Relaxed structures from a DFT study of HCOOH adsorbed on Mo(110) precovered with 8.0 Cl per nm²

They can include metastable forms and reference structures, such as a clean host or a free molecule. Learned potentials proposed many of the starting structures, and made any amorphous part.

A slab (CCl9H2Mo64O2), relaxed in rev-vdW-DF2 with the first 32 atoms held:
78
Lattice="10.9074 0 0 -3.6358 10.2836 0 0 0 25" pbc="T T F"
Mo 0 0 6
Mo 2.727 0 6
Mo 5.454 0 6
Mo 8.181 0 6
Mo -0.909 2.571 6
Mo 1.818 2.571 6
Mo 4.545 2.571 6
Mo 7.272 2.571 6
Mo -1.818 5.142 6
Mo 0.909 5.142 6
Mo 3.636 5.142 6
Mo 6.363 5.142 6
Mo -2.727 7.713 6
Mo 0 7.713 6
Mo 2.727 7.713 6
Mo 5.454 7.713 6
Mo 0.909 1.285 8.226
Mo 3.636 1.285 8.226
Mo 6.363 1.285 8.226
Mo 9.089 1.285 8.226
Mo 0 3.856 8.226
Mo 2.727 3.856 8.226
Mo 5.454 3.856 8.226
Mo 8.181 3.856 8.226
Mo -0.909 6.427 8.226
Mo 1.818 6.427 8.226
Mo 4.545 6.427 8.226
Mo 7.272 6.427 8.226
Mo -1.818 8.998 8.226
Mo 0.909 8.998 8.226
Mo 3.636 8.998 8.226
Mo 6.363 8.998 8.226
Mo 1.818 2.571 10.446
Mo 6.348 5.147 10.442
Mo 2.74 7.703 10.444
Mo 8.168 7.724 10.445
Mo 4.559 10.277 10.441
Mo 2.731 0.003 10.457
Mo 5.429 0.017 10.479
Mo -0.907 2.574 10.461
Mo 4.542 2.567 10.457
Mo 7.271 2.571 10.461
Mo -1.794 5.124 10.481
Mo 0.906 5.138 10.457
Mo 3.651 5.163 10.454
Mo 0 7.713 10.462
Mo 5.456 7.712 10.546
Mo 7.259 10.264 10.458
Mo 6.398 1.244 12.537
Mo 0.937 1.32 12.531
Mo 2.704 3.821 12.527
Mo 8.148 3.895 12.54
Mo -0.953 6.444 12.537
Mo 0.955 8.98 12.54
Mo 9.127 1.305 12.662
Mo 5.419 3.833 12.665
Mo 1.807 6.388 12.667
Mo 4.509 6.376 12.655
Mo 7.334 6.376 12.684
Mo -1.807 9.042 12.667
Mo 3.571 9.041 12.677
Mo 6.394 9.054 12.658
Mo 3.579 1.325 12.928
Mo 0.061 3.817 12.924
Cl 5.364 2.103 14.604
Cl 1.825 2.603 14.587
Cl 9.184 3.034 14.604
Cl 5.834 5.454 14.59
Cl 0.197 5.76 14.608
Cl 3.2 7.32 14.589
Cl 7.71 8.086 14.577
Cl -0.202 9.668 14.6
Cl 5.066 9.968 14.616
O 0.899 0.434 16.717
H 6.126 9.566 16.75
O 6.498 9.506 17.662
C -3.234 10.159 17.667
H -2.783 10.107 18.677

A slab (CCl9H2Mo64O2), relaxed in rev-vdW-DF2 with the first 32 atoms held:
78
Lattice="10.9074 0 0 -3.6358 10.2836 0 0 0 25" pbc="T T F"
Mo 0 0 6
Mo 2.727 0 6
Mo 5.454 0 6
Mo 8.181 0 6
Mo -0.909 2.571 6
Mo 1.818 2.571 6
Mo 4.545 2.571 6
Mo 7.272 2.571 6
Mo -1.818 5.142 6
Mo 0.909 5.142 6
Mo 3.636 5.142 6
Mo 6.363 5.142 6
Mo -2.727 7.713 6
Mo 0 7.713 6
Mo 2.727 7.713 6
Mo 5.454 7.713 6
Mo 0.909 1.285 8.226
Mo 3.636 1.285 8.226
Mo 6.363 1.285 8.226
Mo 9.089 1.285 8.226
Mo 0 3.856 8.226
Mo 2.727 3.856 8.226
Mo 5.454 3.856 8.226
Mo 8.181 3.856 8.226
Mo -0.909 6.427 8.226
Mo 1.818 6.427 8.226
Mo 4.545 6.427 8.226
Mo 7.272 6.427 8.226
Mo -1.818 8.998 8.226
Mo 0.909 8.998 8.226
Mo 3.636 8.998 8.226
Mo 6.363 8.998 8.226
Mo 5.445 0.01 10.402
Mo 1.835 2.562 10.403
Mo 7.273 2.574 10.43
Mo 6.337 5.138 10.422
Mo 2.74 0.021 10.466
Mo 4.529 2.545 10.462
Mo 9.997 2.564 10.466
Mo 3.634 5.143 10.469
Mo 0.899 5.167 10.485
Mo 9.076 5.163 10.469
Mo -0.004 7.715 10.46
Mo 2.75 7.688 10.497
Mo 5.465 7.692 10.507
Mo 8.176 7.71 10.48
Mo 4.57 10.279 10.491
Mo 7.266 10.28 10.479
Mo 0.049 3.82 12.54
Mo 5.488 3.891 12.499
Mo 3.607 9.032 12.547
Mo -1.763 9.056 12.523
Mo 3.648 1.297 12.649
Mo 9.069 1.295 12.618
Mo 8.2 3.838 12.598
Mo 1.785 6.442 12.597
Mo 0.984 9.028 12.639
Mo 6.356 1.257 12.66
Mo 0.902 1.37 12.657
Mo 2.687 3.83 12.653
Mo 7.244 6.358 12.69
Mo -1.021 6.405 12.836
Mo 4.589 6.432 12.855
Mo 6.463 8.895 12.888
O 8.408 6.832 14.362
Cl 4.947 0.382 14.606
Cl 10.366 0.541 14.555
Cl 2.358 2.163 14.609
Cl 7.698 2.202 14.559
Cl 5.962 5.18 14.615
Cl 2.897 5.422 14.567
Cl 0.587 7.439 14.596
C 7.83 8.093 14.564
Cl -0.896 4.513 14.66
Cl 4.622 8.294 14.659
O -1.973 9.051 14.726
H -1.237 8.607 15.21
H 7.267 8.068 15.515

A slab (CCl9H2Mo64O2), relaxed in rev-vdW-DF2 with the first 32 atoms held:
78
Lattice="10.9074 0 0 -3.6358 10.2836 0 0 0 25" pbc="T T F"
Mo 0 0 6
Mo 2.727 0 6
Mo 5.454 0 6
Mo 8.181 0 6
Mo -0.909 2.571 6
Mo 1.818 2.571 6
Mo 4.545 2.571 6
Mo 7.272 2.571 6
Mo -1.818 5.142 6
Mo 0.909 5.142 6
Mo 3.636 5.142 6
Mo 6.363 5.142 6
Mo -2.727 7.713 6
Mo 0 7.713 6
Mo 2.727 7.713 6
Mo 5.454 7.713 6
Mo 0.909 1.285 8.226
Mo 3.636 1.285 8.226
Mo 6.363 1.285 8.226
Mo 9.089 1.285 8.226
Mo 0 3.856 8.226
Mo 2.727 3.856 8.226
Mo 5.454 3.856 8.226
Mo 8.181 3.856 8.226
Mo -0.909 6.427 8.226
Mo 1.818 6.427 8.226
Mo 4.545 6.427 8.226
Mo 7.272 6.427 8.226
Mo -1.818 8.998 8.226
Mo 0.909 8.998 8.226
Mo 3.636 8.998 8.226
Mo 6.363 8.998 8.226
Mo 1.818 2.571 10.446
Mo 6.348 5.148 10.442
Mo 2.74 7.703 10.444
Mo 8.168 7.724 10.445
Mo 4.559 10.277 10.441
Mo 2.731 0.003 10.457
Mo 5.429 0.018 10.479
Mo -0.907 2.574 10.461
Mo 4.542 2.567 10.457
Mo 7.271 2.571 10.461
Mo -1.794 5.124 10.481
Mo 0.906 5.138 10.458
Mo 3.651 5.163 10.454
Mo 0 7.713 10.462
Mo 5.456 7.712 10.545
Mo 7.259 10.264 10.458
Mo 6.398 1.244 12.537
Mo 0.938 1.32 12.531
Mo 2.704 3.821 12.527
Mo 8.148 3.896 12.54
Mo -0.953 6.445 12.537
Mo 0.956 8.98 12.539
Mo 9.126 1.305 12.663
Mo 5.419 3.833 12.665
Mo 1.807 6.389 12.668
Mo 4.509 6.376 12.655
Mo 7.334 6.376 12.684
Mo -1.806 9.042 12.668
Mo 3.571 9.041 12.677
Mo 6.395 9.054 12.658
Mo 3.579 1.325 12.928
Mo 0.061 3.817 12.924
Cl 5.364 2.103 14.604
Cl 1.824 2.604 14.586
Cl 9.184 3.034 14.604
Cl 5.834 5.454 14.59
Cl 0.197 5.76 14.608
Cl 3.201 7.321 14.589
Cl 7.711 8.087 14.577
Cl -0.201 9.668 14.599
Cl 5.071 9.969 14.618
O 0.98 0.432 16.741
H 6.173 9.625 16.753
O 6.539 9.544 17.665
C -3.173 10.16 17.683
H -2.726 10.08 18.692

A slab (CCl9H2Mo64O2), relaxed in rev-vdW-DF2 with the first 32 atoms held:
78
Lattice="10.9074 0 0 -3.6358 10.2836 0 0 0 25" pbc="T T F"
Mo 0 0 6
Mo 2.727 0 6
Mo 5.454 0 6
Mo 8.181 0 6
Mo -0.909 2.571 6
Mo 1.818 2.571 6
Mo 4.545 2.571 6
Mo 7.272 2.571 6
Mo -1.818 5.142 6
Mo 0.909 5.142 6
Mo 3.636 5.142 6
Mo 6.363 5.142 6
Mo -2.727 7.713 6
Mo 0 7.713 6
Mo 2.727 7.713 6
Mo 5.454 7.713 6
Mo 0.909 1.285 8.226
Mo 3.636 1.285 8.226
Mo 6.363 1.285 8.226
Mo 9.089 1.285 8.226
Mo 0 3.856 8.226
Mo 2.727 3.856 8.226
Mo 5.454 3.856 8.226
Mo 8.181 3.856 8.226
Mo -0.909 6.427 8.226
Mo 1.818 6.427 8.226
Mo 4.545 6.427 8.226
Mo 7.272 6.427 8.226
Mo -1.818 8.998 8.226
Mo 0.909 8.998 8.226
Mo 3.636 8.998 8.226
Mo 6.363 8.998 8.226
Mo 1.818 2.571 10.446
Mo 6.349 5.152 10.444
Mo 2.736 7.701 10.441
Mo 8.17 7.724 10.441
Mo 4.56 10.275 10.445
Mo 2.729 0.003 10.461
Mo 5.43 0.016 10.482
Mo -0.907 2.576 10.456
Mo 4.543 2.567 10.458
Mo 7.272 2.571 10.462
Mo -1.792 5.124 10.479
Mo 0.906 5.138 10.457
Mo 3.651 5.163 10.455
Mo -0.001 7.712 10.461
Mo 5.451 7.716 10.545
Mo 7.257 10.266 10.459
Mo 0.932 1.324 12.531
Mo 6.393 1.251 12.538
Mo 2.701 3.823 12.526
Mo 8.147 3.894 12.539
Mo -0.96 6.446 12.537
Mo 0.956 8.98 12.539
Mo 9.126 1.312 12.67
Mo 5.422 3.834 12.668
Mo 1.808 6.387 12.665
Mo 4.508 6.378 12.655
Mo 7.333 6.38 12.673
Mo -1.813 9.036 12.664
Mo 3.569 9.041 12.687
Mo 6.405 9.046 12.659
Mo 3.578 1.329 12.922
Mo 0.053 3.815 12.927
Cl 5.364 2.107 14.608
Cl 1.852 2.583 14.593
Cl 9.181 3.034 14.596
Cl 5.835 5.46 14.587
Cl 0.194 5.757 14.604
Cl 3.196 7.32 14.589
Cl 7.704 8.107 14.622
Cl -0.194 9.669 14.609
Cl 5.056 9.966 14.571
H -2.732 9.264 16.681
O -0.033 1.132 16.762
O -2.436 9.669 17.531
C 0.673 0.621 17.601
H 0.986 1.107 18.545

A slab (CCl9H2Mo64O2), relaxed in rev-vdW-DF2 with the first 32 atoms held:
78
Lattice="10.9074 0 0 -3.6358 10.2836 0 0 0 25" pbc="T T F"
Mo 0 0 6
Mo 2.727 0 6
Mo 5.454 0 6
Mo 8.181 0 6
Mo -0.909 2.571 6
Mo 1.818 2.571 6
Mo 4.545 2.571 6
Mo 7.272 2.571 6
Mo -1.818 5.142 6
Mo 0.909 5.142 6
Mo 3.636 5.142 6
Mo 6.363 5.142 6
Mo -2.727 7.713 6
Mo 0 7.713 6
Mo 2.727 7.713 6
Mo 5.454 7.713 6
Mo 0.909 1.285 8.226
Mo 3.636 1.285 8.226
Mo 6.363 1.285 8.226
Mo 9.089 1.285 8.226
Mo 0 3.856 8.226
Mo 2.727 3.856 8.226
Mo 5.454 3.856 8.226
Mo 8.181 3.856 8.226
Mo -0.909 6.427 8.226
Mo 1.818 6.427 8.226
Mo 4.545 6.427 8.226
Mo 7.272 6.427 8.226
Mo -1.818 8.998 8.226
Mo 0.909 8.998 8.226
Mo 3.636 8.998 8.226
Mo 6.363 8.998 8.226
Mo 1.818 2.572 10.447
Mo 6.349 5.147 10.444
Mo 2.739 7.702 10.444
Mo 8.169 7.723 10.442
Mo 4.559 10.279 10.441
Mo 2.731 0.004 10.459
Mo 5.431 0.017 10.481
Mo -0.906 2.575 10.457
Mo 4.543 2.566 10.457
Mo 7.273 2.571 10.461
Mo -1.794 5.125 10.48
Mo 0.904 5.139 10.457
Mo 3.647 5.161 10.459
Mo 0.001 7.713 10.462
Mo 5.452 7.713 10.547
Mo 7.257 10.263 10.455
Mo 0.932 1.321 12.526
Mo 6.394 1.25 12.537
Mo 2.704 3.821 12.531
Mo 8.15 3.894 12.537
Mo -0.955 6.445 12.541
Mo 0.952 8.982 12.539
Mo 9.125 1.308 12.664
Mo 5.42 3.837 12.66
Mo 1.807 6.384 12.669
Mo 4.511 6.376 12.655
Mo 7.338 6.385 12.684
Mo -1.81 9.03 12.665
Mo 3.573 9.047 12.686
Mo 6.398 9.05 12.655
Mo 3.576 1.328 12.923
Mo 0.059 3.819 12.928
Cl 5.37 2.092 14.632
Cl 1.806 2.538 14.592
Cl 9.181 3.039 14.607
Cl 5.843 5.463 14.588
Cl 0.205 5.757 14.601
Cl 3.199 7.339 14.569
Cl 7.705 8.108 14.59
Cl -0.2 9.668 14.607
Cl 5.07 9.973 14.589
O 3.005 4.775 16.589
H 4.936 3.439 16.691
C 3.725 4.62 17.547
O 4.823 3.844 17.582
H 3.578 5.1 18.534

A slab (Cl9Mo64), relaxed in rev-vdW-DF2 with the first 32 atoms held:
73
Lattice="10.9074 0 0 -3.6358 10.2836 0 0 0 25" pbc="T T F"
Mo 0 0 6
Mo 2.727 0 6
Mo 5.454 0 6
Mo 8.181 0 6
Mo -0.909 2.571 6
Mo 1.818 2.571 6
Mo 4.545 2.571 6
Mo 7.272 2.571 6
Mo -1.818 5.142 6
Mo 0.909 5.142 6
Mo 3.636 5.142 6
Mo 6.363 5.142 6
Mo -2.727 7.713 6
Mo 0 7.713 6
Mo 2.727 7.713 6
Mo 5.454 7.713 6
Mo 0.909 1.285 8.226
Mo 3.636 1.285 8.226
Mo 6.363 1.285 8.226
Mo 9.089 1.285 8.226
Mo 0 3.856 8.226
Mo 2.727 3.856 8.226
Mo 5.454 3.856 8.226
Mo 8.181 3.856 8.226
Mo -0.909 6.427 8.226
Mo 1.818 6.427 8.226
Mo 4.545 6.427 8.226
Mo 7.272 6.427 8.226
Mo -1.818 8.998 8.226
Mo 0.909 8.998 8.226
Mo 3.636 8.998 8.226
Mo 6.363 8.998 8.226
Mo 5.439 0.004 10.447
Mo 1.844 2.562 10.419
Mo 7.279 2.568 10.448
Mo 6.361 5.147 10.446
Mo -2.712 7.721 10.431
Mo -0.013 7.72 10.431
Mo 2.736 0.013 10.505
Mo 8.19 0.003 10.499
Mo 10.901 0.001 10.451
Mo 4.536 2.555 10.462
Mo 9.984 2.573 10.509
Mo -1.817 5.142 10.453
Mo 0.909 5.145 10.464
Mo 3.645 5.14 10.469
Mo 2.749 7.694 10.483
Mo 5.459 7.703 10.473
Mo 0.075 3.839 12.546
Mo 5.498 3.903 12.53
Mo 9.11 1.275 12.648
Mo 7.228 6.408 12.562
Mo 1.754 6.481 12.553
Mo -1.875 8.96 12.558
Mo 3.576 9.001 12.555
Mo 0.931 1.323 12.675
Mo 3.654 1.323 12.654
Mo 6.378 1.303 12.652
Mo 2.734 3.87 12.679
Mo 8.19 3.885 12.741
Mo -0.929 6.417 12.682
Mo 0.961 8.924 12.689
Mo 6.424 8.916 12.673
Mo 4.559 6.371 12.927
Cl 4.977 0.342 14.567
Cl 10.491 0.364 14.575
Cl 7.782 2.143 14.598
Cl 2.372 2.204 14.616
Cl -1.016 4.697 14.583
Cl 6.163 5.294 14.611
Cl 2.762 5.588 14.604
Cl -0.795 8.143 14.604
Cl 4.689 8.285 14.618
